Relaxed structures from a DFT study of the Si vacancy at the 30° Shockley partial in Si (Fd-3m)

They can include metastable forms and reference structures, such as a clean host or a free molecule. Learned potentials proposed many of the starting structures, and made any amorphous part.

The defect in the dipole's cell (Si575), relaxed in r2SCAN:
575
Lattice="20.5541 -18.8822 0.9265 19.5229 18.8822 -0.7957 0 0 15.3992" pbc="T T T"
Si 11.982 6.66 -0.262
Si 11.985 9.044 -0.306
Si 27.569 9.82 -0.281
Si 25.403 6.637 -0.204
Si 25.372 8.994 -0.2
Si 14.228 9.818 -0.195
Si 14.246 12.186 -0.173
Si 16.558 3.533 -0.081
Si 23.251 3.512 -0.085
Si 16.503 5.89 -0.147
Si 23.187 5.866 -0.136
Si 18.73 6.665 -0.124
Si 18.707 9.022 -0.137
Si 20.932 9.801 -0.139
Si 20.937 12.159 -0.108
Si 23.158 12.942 -0.138
Si 16.491 12.957 -0.113
Si 23.189 15.3 -0.07
Si 21.038 2.733 -0.049
Si 16.543 15.317 -0.042
Si 18.787 16.105 -0.019
Si 12.383 -0.408 0.144
Si 18.94 -0.399 0.084
Si 14.557 0.393 0.073
Si 21.156 0.379 0.06
Si 23.487 -3.576 0.249
Si 19.052 -2.753 0.19
Si 12.422 -2.777 0.267
Si 25.697 -2.812 0.313
Si 28.084 -6.665 0.44
Si 10.287 -6.035 0.429
Si 10.283 -3.725 0.434
Si 8.047 -6.729 0.547
Si 30.308 -5.826 0.544
Si 30.301 -3.43 0.526
Si 5.873 -2.774 0.666
Si 5.948 -0.392 0.845
Si 32.582 -2.715 0.857
Si 3.781 0.407 0.935
Si 39.511 -0.406 1.048
Si 37.307 0.397 1.089
Si 4.059 2.762 1.161
Si 6.33 3.529 1.246
Si 32.805 -0.375 1.272
Si 6.375 5.894 1.326
Si 33.104 3.601 1.409
Si 33.126 5.939 1.46
Si 8.625 6.646 1.53
Si 30.901 2.844 1.603
Si 28.704 6.685 1.566
Si 28.687 9.032 1.605
Si 10.872 9.845 1.599
Si 9.186 -0.622 1.72
Si 10.952 2.697 1.687
Si 26.611 3.389 1.665
Si 26.538 5.788 1.668
Si 13.136 5.887 1.69
Si 15.354 9.034 1.743
Si 24.259 9.785 1.731
Si 24.377 2.707 1.831
Si 13.177 3.522 1.769
Si 19.849 5.877 1.808
Si 15.369 6.671 1.764
Si 22.069 6.654 1.788
Si 22.041 9.008 1.78
Si 17.588 9.809 1.785
Si 24.254 12.138 1.766
Si 17.601 12.17 1.814
Si 19.832 12.95 1.826
Si 17.689 2.744 1.866
Si 19.909 3.521 1.864
Si 19.878 15.309 1.898
Si 22.105 16.103 1.878
Si 28.834 -0.46 1.975
Si 15.607 -0.396 2.046
Si 22.282 -0.418 1.989
Si 11.249 0.37 2.042
Si 17.817 0.391 2.006
Si 24.492 0.357 1.964
Si 17.946 -16.119 2.078
Si 20.176 -15.325 2.069
Si 20.231 -12.968 2.145
Si 20.164 -3.543 2.131
Si 15.726 -2.752 2.134
Si 22.377 -2.768 2.148
Si 15.814 -12.162 2.192
Si 22.462 -12.186 2.169
Si 15.816 -9.813 2.222
Si 22.479 -9.827 2.204
Si 18.031 -9.031 2.192
Si 18.008 -6.678 2.184
Si 24.699 -6.692 2.246
Si 13.568 -5.908 2.239
Si 20.225 -5.897 2.181
Si 13.527 -3.553 2.193
Si 11.384 -9.076 2.332
Si 24.712 -9.051 2.259
Si 26.931 -5.909 2.338
Si 26.894 -3.552 2.268
Si 9.167 -2.883 2.325
Si 30.874 0.592 2.254
Si 29.199 -9.854 2.422
Si 11.372 -6.734 2.362
Si 29.132 -2.755 2.414
Si 31.445 -6.654 2.496
Si 6.939 -5.956 2.489
Si 6.956 -3.617 2.541
Si 33.695 -5.904 2.678
Si 7.25 0.365 2.698
Si 33.739 -3.541 2.753
Si 36.006 -2.774 2.824
Si 2.702 -0.408 2.848
Si 0.508 0.397 2.894
Si 36.279 -0.419 3.029
Si 34.117 0.384 3.11
Si 7.476 2.706 3.155
Si 34.196 2.764 3.283
Si 32.025 6.716 3.402
Si 9.748 3.434 3.543
Si 29.791 3.705 3.49
Si 9.752 5.826 3.489
Si 29.787 6.016 3.509
Si 25.416 6.619 3.609
Si 11.987 6.654 3.591
Si 11.99 9.035 3.553
Si 25.381 8.984 3.627
Si 27.582 9.804 3.555
Si 14.323 2.744 3.738
Si 27.662 2.738 3.665
Si 16.498 5.886 3.707
Si 23.194 5.865 3.705
Si 18.727 6.663 3.728
Si 18.705 9.022 3.713
Si 14.23 9.814 3.661
Si 20.932 9.801 3.71
Si 14.25 12.183 3.688
Si 20.94 12.161 3.741
Si 23.164 12.945 3.707
Si 16.492 12.953 3.747
Si 27.693 0.377 3.833
Si 21.041 2.734 3.794
Si 16.553 3.527 3.773
Si 23.255 3.512 3.754
Si 16.544 15.312 3.823
Si 23.207 15.305 3.776
Si 18.783 16.103 3.841
Si 18.962 -0.397 3.928
Si 25.526 -0.419 3.943
Si 21.167 0.382 3.907
Si 21.267 -16.119 3.987
Si 16.878 -15.314 4.03
Si 23.511 -15.326 4.019
Si 19.051 -2.751 4.044
Si 14.454 0.393 3.959
Si 16.913 -12.958 4.099
Si 23.571 -12.967 4.097
Si 19.133 -12.174 4.08
Si 19.141 -9.818 4.114
Si 21.364 -9.038 4.125
Si 21.344 -6.682 4.116
Si 16.9 -5.891 4.11
Si 23.518 -3.551 4.092
Si 16.845 -3.538 4.062
Si 12.417 -2.772 4.124
Si 25.738 -2.763 4.146
Si 12.237 -0.425 4.052
Si 25.814 -12.193 4.169
Si 12.506 -9.835 4.23
Si 25.84 -9.827 4.198
Si 14.71 -9.029 4.157
Si 14.69 -6.679 4.154
Si 23.57 -5.906 4.153
Si 28.08 -9.049 4.321
Si 28.089 -6.672 4.285
Si 10.243 -5.916 4.283
Si 10.225 -3.553 4.296
Si 8.044 -6.73 4.391
Si 30.331 -5.862 4.397
Si 30.352 -3.484 4.368
Si 5.91 -2.791 4.509
Si 6.118 -0.429 4.635
Si 32.631 -2.739 4.679
Si 3.904 0.389 4.744
Si 30.934 0.613 4.705
Si 39.494 -0.41 4.947
Si 32.984 -0.402 5.007
Si 37.308 0.398 5.004
Si 4.076 2.753 5.002
Si 6.341 3.517 5.081
Si 33.135 3.62 5.224
Si 6.382 5.886 5.169
Si 30.936 2.874 5.324
Si 33.141 5.957 5.302
Si 8.629 6.645 5.377
Si 28.693 6.736 5.462
Si 28.686 9.069 5.478
Si 10.872 9.842 5.457
Si 10.925 2.685 5.553
Si 13.161 3.512 5.628
Si 26.543 3.546 5.58
Si 13.124 5.883 5.552
Si 26.504 5.895 5.557
Si 15.363 6.665 5.618
Si 22.076 6.651 5.635
Si 15.352 9.029 5.599
Si 22.043 9.006 5.627
Si 17.588 9.805 5.639
Si 24.262 9.776 5.569
Si 24.252 12.13 5.612
Si 28.995 -0.373 5.665
Si 17.699 2.746 5.715
Si 24.351 2.74 5.698
Si 19.919 3.522 5.714
Si 19.856 5.877 5.656
Si 17.602 12.166 5.67
Si 19.835 12.948 5.678
Si 19.882 15.307 5.75
Si 22.113 16.101 5.725
Si 17.857 0.395 5.846
Si 17.955 -16.115 5.939
Si 20.181 -15.319 5.928
Si 15.652 -0.393 5.861
Si 22.25 -0.404 5.868
Si 24.438 0.389 5.851
Si 20.234 -12.961 5.999
Si 15.827 -12.15 6.037
Si 22.464 -12.175 6.022
Si 18.038 -9.023 6.044
Si 18.013 -6.67 6.038
Si 20.23 -5.89 6.034
Si 13.536 -3.55 6.044
Si 20.176 -3.536 5.981
Si 22.392 -2.756 5.995
Si 15.735 -2.748 5.98
Si 11.095 0.352 5.992
Si 15.823 -9.802 6.073
Si 22.485 -9.815 6.054
Si 24.719 -9.035 6.109
Si 24.714 -6.672 6.092
Si 13.577 -5.903 6.083
Si 26.918 -3.516 6.102
Si 11.388 -9.061 6.158
Si 11.38 -6.725 6.163
Si 26.948 -5.883 6.177
Si 29.152 -2.691 6.189
Si 29.199 -9.855 6.273
Si 6.934 -5.961 6.339
Si 9.141 -2.872 6.301
Si 31.445 -6.662 6.36
Si 6.939 -3.623 6.417
Si 33.69 -5.899 6.535
Si 33.732 -3.532 6.618
Si 35.992 -2.766 6.683
Si 2.76 -0.409 6.661
Si 0.563 0.395 6.728
Si 7.086 0.394 6.65
Si 36.171 -0.401 6.913
Si 9.141 -0.619 6.958
Si 33.982 0.43 6.992
Si 7.446 2.724 7.026
Si 34.167 2.793 7.132
Si 32.034 6.732 7.246
Si 29.846 3.594 7.301
Si 9.744 5.835 7.346
Si 29.828 5.943 7.34
Si 9.732 3.445 7.4
Si 11.979 9.058 7.421
Si 27.566 9.834 7.41
Si 27.828 0.436 7.55
Si 27.669 2.781 7.49
Si 11.979 6.669 7.452
Si 25.389 6.674 7.491
Si 25.365 9.02 7.494
Si 14.226 9.819 7.514
Si 14.242 12.187 7.544
Si 14.339 2.743 7.583
Si 16.562 3.534 7.621
Si 23.246 3.521 7.626
Si 16.506 5.891 7.556
Si 23.185 5.876 7.568
Si 18.735 6.664 7.578
Si 18.71 9.022 7.565
Si 20.936 9.799 7.561
Si 20.938 12.156 7.594
Si 23.162 12.934 7.559
Si 16.488 12.957 7.598
Si 23.191 15.294 7.631
Si 25.641 -0.39 7.742
Si 21.039 2.738 7.658
Si 16.536 15.317 7.677
Si 18.784 16.105 7.692
Si 21.283 -16.118 7.835
Si 12.385 -0.406 7.845
Si 18.961 -0.391 7.81
Si 14.56 0.395 7.777
Si 21.183 0.388 7.805
Si 16.867 -15.311 7.881
Si 23.524 -15.325 7.862
Si 16.913 -12.953 7.95
Si 23.578 -12.964 7.943
Si 19.134 -12.169 7.932
Si 16.85 -3.528 7.914
Si 23.541 -3.531 7.937
Si 19.063 -2.745 7.898
Si 25.821 -12.192 8.014
Si 19.148 -9.811 7.964
Si 25.844 -9.822 8.045
Si 14.712 -9.023 8.007
Si 21.372 -9.028 7.976
Si 14.687 -6.673 8.007
Si 21.358 -6.67 7.964
Si 16.899 -5.882 7.962
Si 23.585 -5.889 7.999
Si 12.423 -2.774 7.967
Si 25.765 -2.739 7.985
Si 12.497 -9.806 8.079
Si 28.088 -6.654 8.133
Si 10.288 -6.03 8.126
Si 10.283 -3.722 8.132
Si 28.081 -9.036 8.169
Si 8.046 -6.719 8.241
Si 30.318 -5.82 8.24
Si 30.326 -3.431 8.2
Si 5.873 -2.777 8.366
Si 32.596 -2.707 8.533
Si 5.947 -0.395 8.547
Si 3.78 0.407 8.641
Si 39.517 -0.408 8.778
Si 37.316 0.397 8.836
Si 32.86 -0.361 8.908
Si 4.06 2.763 8.863
Si 6.33 3.532 8.947
Si 6.375 5.898 9.027
Si 33.127 3.634 9.089
Si 33.144 5.969 9.151
Si 8.624 6.656 9.231
Si 30.908 2.949 9.256
Si 28.705 6.746 9.269
Si 28.689 9.077 9.307
Si 10.854 9.895 9.322
Si 9.185 -0.622 9.415
Si 10.953 2.697 9.386
Si 26.564 3.568 9.417
Si 13.136 5.887 9.394
Si 26.516 5.913 9.401
Si 15.355 9.035 9.448
Si 24.261 9.785 9.441
Si 28.864 -0.344 9.497
Si 13.177 3.522 9.47
Si 19.852 5.878 9.512
Si 15.37 6.672 9.466
Si 22.072 6.656 9.496
Si 22.043 9.01 9.484
Si 17.59 9.81 9.487
Si 24.256 12.137 9.47
Si 17.601 12.17 9.52
Si 19.833 12.949 9.529
Si 17.694 2.746 9.57
Si 24.386 2.742 9.55
Si 19.914 3.523 9.572
Si 19.878 15.307 9.604
Si 22.107 16.099 9.581
Si 22.385 -0.386 9.733
Si 11.247 0.37 9.741
Si 17.822 0.394 9.717
Si 24.637 0.399 9.732
Si 30.916 0.674 9.718
Si 17.956 -16.116 9.783
Si 20.184 -15.321 9.773
Si 20.237 -12.962 9.848
Si 20.201 -3.521 9.83
Si 15.73 -2.747 9.835
Si 22.427 -2.74 9.848
Si 15.611 -0.394 9.75
Si 22.467 -12.175 9.87
Si 15.831 -12.143 9.889
Si 15.829 -9.794 9.921
Si 22.488 -9.814 9.904
Si 18.045 -9.014 9.891
Si 18.026 -6.66 9.884
Si 24.716 -6.666 9.941
Si 13.573 -5.898 9.94
Si 20.246 -5.877 9.882
Si 13.53 -3.545 9.893
Si 11.392 -9.053 10.033
Si 24.721 -9.031 9.957
Si 26.945 -5.87 10.028
Si 26.917 -3.503 9.956
Si 9.167 -2.883 10.025
Si 29.126 -2.64 10.044
Si 29.196 -9.839 10.125
Si 11.377 -6.717 10.062
Si 31.407 -6.578 10.24
Si 6.942 -5.959 10.191
Si 6.958 -3.619 10.242
Si 33.675 -5.882 10.386
Si 7.252 0.365 10.396
Si 33.696 -3.519 10.469
Si 35.974 -2.767 10.536
Si 2.706 -0.411 10.557
Si 0.512 0.396 10.612
Si 36.21 -0.41 10.761
Si 34.019 0.39 10.845
Si 7.476 2.706 10.854
Si 34.183 2.767 10.971
Si 32.046 6.744 11.097
Si 9.748 3.436 11.242
Si 29.822 3.796 11.168
Si 9.752 5.829 11.187
Si 29.806 6.086 11.202
Si 27.705 2.831 11.319
Si 11.984 6.662 11.289
Si 11.983 9.048 11.252
Si 27.585 9.808 11.27
Si 14.324 2.741 11.436
Si 16.499 5.886 11.406
Si 23.197 5.871 11.417
Si 25.413 6.646 11.359
Si 18.727 6.664 11.429
Si 18.708 9.022 11.413
Si 25.378 9.003 11.356
Si 14.224 9.825 11.36
Si 20.934 9.802 11.412
Si 14.238 12.196 11.389
Si 20.943 12.16 11.442
Si 23.167 12.943 11.411
Si 16.484 12.959 11.447
Si 28.107 0.524 11.513
Si 21.051 2.738 11.505
Si 16.552 3.528 11.473
Si 23.263 3.516 11.475
Si 16.527 15.319 11.525
Si 23.211 15.303 11.477
Si 18.772 16.104 11.541
Si 18.985 -0.392 11.63
Si 21.2 0.386 11.617
Si 21.269 -16.117 11.692
Si 16.872 -15.315 11.726
Si 23.513 -15.322 11.721
Si 19.065 -2.745 11.739
Si 25.838 -0.351 11.724
Si 14.447 0.39 11.656
Si 16.912 -12.957 11.798
Si 23.573 -12.961 11.798
Si 19.134 -12.168 11.78
Si 19.149 -9.808 11.814
Si 21.375 -9.021 11.825
Si 21.367 -6.66 11.815
Si 16.908 -5.883 11.808
Si 16.855 -3.531 11.758
Si 23.569 -3.507 11.795
Si 12.416 -2.772 11.824
Si 12.231 -0.425 11.75
Si 25.816 -12.182 11.869
Si 12.52 -9.813 11.929
Si 25.842 -9.812 11.897
Si 14.722 -9.014 11.856
Si 14.699 -6.668 11.853
Si 23.598 -5.872 11.852
Si 25.808 -2.714 11.866
Si 28.08 -9.024 12.021
Si 28.082 -6.638 11.987
Si 10.244 -5.913 11.987
Si 10.224 -3.552 11.998
Si 8.046 -6.727 12.099
Si 30.264 -5.701 12.138
Si 30.61 0.642 12.116
Si 30.218 -3.227 12.166
Si 5.914 -2.794 12.21
Si 6.126 -0.431 12.335
Si 32.56 -2.704 12.395
Si 3.916 0.389 12.443
Si 32.71 -0.361 12.694
Si 39.467 -0.409 12.653
Si 37.268 0.398 12.716
Si 4.079 2.754 12.701
Si 6.343 3.52 12.779
Si 33.108 3.586 12.909
Si 6.383 5.89 12.866
Si 30.9 2.824 12.973
Si 33.123 5.931 12.998
Si 8.629 6.651 13.074
Si 10.862 9.868 13.145
Si 13.126 5.877 13.242
Si 28.706 6.715 13.181
Si 28.69 9.053 13.19
Si 10.924 2.684 13.25
Si 13.161 3.507 13.322
Si 26.6 3.471 13.3
Si 26.529 5.845 13.278
Si 15.362 6.665 13.314
Si 22.073 6.654 13.34
Si 15.352 9.03 13.292
Si 22.042 9.007 13.331
Si 17.587 9.806 13.335
Si 24.26 9.783 13.289
Si 24.252 12.135 13.323
Si 17.696 2.746 13.413
Si 24.384 2.723 13.403
Si 19.915 3.523 13.415
Si 19.853 5.878 13.357
Si 17.604 12.166 13.363
Si 19.836 12.949 13.374
Si 19.884 15.308 13.442
Si 22.115 16.103 13.42
Si 17.845 0.393 13.531
Si 17.939 -16.116 13.641
Si 20.171 -15.319 13.628
Si 15.643 -0.397 13.553
Si 22.313 -0.407 13.558
Si 24.537 0.37 13.552
Si 20.231 -12.961 13.699
Si 15.812 -12.165 13.736
Si 22.462 -12.172 13.721
Si 18.033 -9.028 13.743
Si 18.013 -6.673 13.736
Si 20.232 -5.892 13.731
Si 13.535 -3.553 13.742
Si 20.181 -3.536 13.676
Si 15.733 -2.751 13.675
Si 22.4 -2.759 13.692
Si 11.093 0.351 13.691
Si 15.817 -9.813 13.771
Si 22.487 -9.811 13.754
Si 24.722 -9.025 13.809
Si 24.719 -6.658 13.797
Si 13.576 -5.906 13.783
Si 26.922 -3.494 13.846
Si 11.389 -9.068 13.861
Si 11.379 -6.731 13.866
Si 26.957 -5.867 13.891
Si 29.197 -9.846 13.968
Si 31.419 -6.62 14.043
Si 6.935 -5.961 14.046
Si 9.142 -2.872 14.004
Si 6.941 -3.623 14.12
Si 29.023 -2.389 14.126
Si 33.671 -5.88 14.232
Si 33.699 -3.512 14.318
Si 7.09 0.394 14.349
Si 35.965 -2.759 14.381
Si 2.764 -0.408 14.353
Si 0.568 0.396 14.414
Si 36.065 -0.389 14.596
Si 9.142 -0.619 14.662
Si 33.824 0.43 14.682
Si 7.447 2.725 14.724
Si 34.128 2.779 14.835
Si 32.016 6.688 14.948
Si 29.851 3.464 15.007
Si 9.745 5.834 15.04
Si 29.822 5.848 15.047
Si 27.749 2.459 15.116
Si 9.733 3.444 15.098
Si 27.957 -0.048 15.232
Si 14.336 2.741 15.28
Si 21.28 -16.118 15.531
Si 25.651 -0.476 15.476
Si 16.838 -15.325 15.581
Si 23.522 -15.326 15.559
Si 16.895 -12.967 15.649
Si 23.577 -12.966 15.64
Si 19.119 -12.182 15.63
Si 16.841 -3.537 15.61
Si 25.82 -12.195 15.712
Si 19.135 -9.826 15.663
Si 25.841 -9.825 15.743
Si 14.699 -9.043 15.707
Si 21.358 -9.046 15.675
Si 14.678 -6.689 15.705
Si 21.339 -6.693 15.665
Si 16.89 -5.894 15.659
Si 23.561 -5.922 15.704
Si 12.485 -9.84 15.779
Si 28.08 -9.045 15.87
